Relaxed crystal structures

Rb2AuCd (R3m), relaxed in vdW-DF3-opt2:
{"group": "R3m", "cell": {"a": 4.866, "c": 26.186}, "sites": [["Rb", "3a", 0, 0, 0], ["Rb", "3a", 0, 0, 0.1763], ["Au", "3a", 0, 0, 0.4214], ["Cd", "3a", 0, 0, 0.7549]]}

RbAgCd2 (R3m), relaxed in vdW-DF3-opt2:
{"group": "R3m", "cell": {"a": 4.89, "c": 18.7}, "sites": [["Rb", "3a", 0, 0, 0], ["Ag", "3a", 0, 0, 0.1859], ["Cd", "3a", 0, 0, 0.5143], ["Cd", "3a", 0, 0, 0.8104]]}

CsAuCd2 (R3m), relaxed in vdW-DF3-opt2:
{"group": "R3m", "cell": {"a": 4.888, "c": 19.395}, "sites": [["Cs", "3a", 0, 0, 0], ["Au", "3a", 0, 0, 0.1869], ["Cd", "3a", 0, 0, 0.5175], ["Cd", "3a", 0, 0, 0.8112]]}

HgCdTe2 (R3m), relaxed in vdW-DF3-opt2:
{"group": "R3m", "cell": {"a": 4.642, "c": 22.692}, "sites": [["Hg", "3a", 0, 0, 0], ["Cd", "3a", 0, 0, 0.4996], ["Te", "3a", 0, 0, 0.1256], ["Te", "3a", 0, 0, 0.6246]]}

Cs2AgCd (R3m), relaxed in vdW-DF3-opt2:
{"group": "R3m", "cell": {"a": 4.994, "c": 28.424}, "sites": [["Cs", "3a", 0, 0, 0], ["Cs", "3a", 0, 0, 0.1763], ["Ag", "3a", 0, 0, 0.4214], ["Cd", "3a", 0, 0, 0.7549]]}

CsNaCd2 (R3m), relaxed in vdW-DF3-opt2:
{"group": "R3m", "cell": {"a": 5.135, "c": 20.662}, "sites": [["Cs", "3a", 0, 0, 0], ["Na", "3a", 0, 0, 0.19], ["Cd", "3a", 0, 0, 0.4661], ["Cd", "3a", 0, 0, 0.7966]]}

KAuCd2 (R3m), relaxed in vdW-DF3-opt2:
{"group": "R3m", "cell": {"a": 4.823, "c": 17.623}, "sites": [["K", "3a", 0, 0, 0], ["Au", "3a", 0, 0, 0.1901], ["Cd", "3a", 0, 0, 0.5294], ["Cd", "3a", 0, 0, 0.804]]}
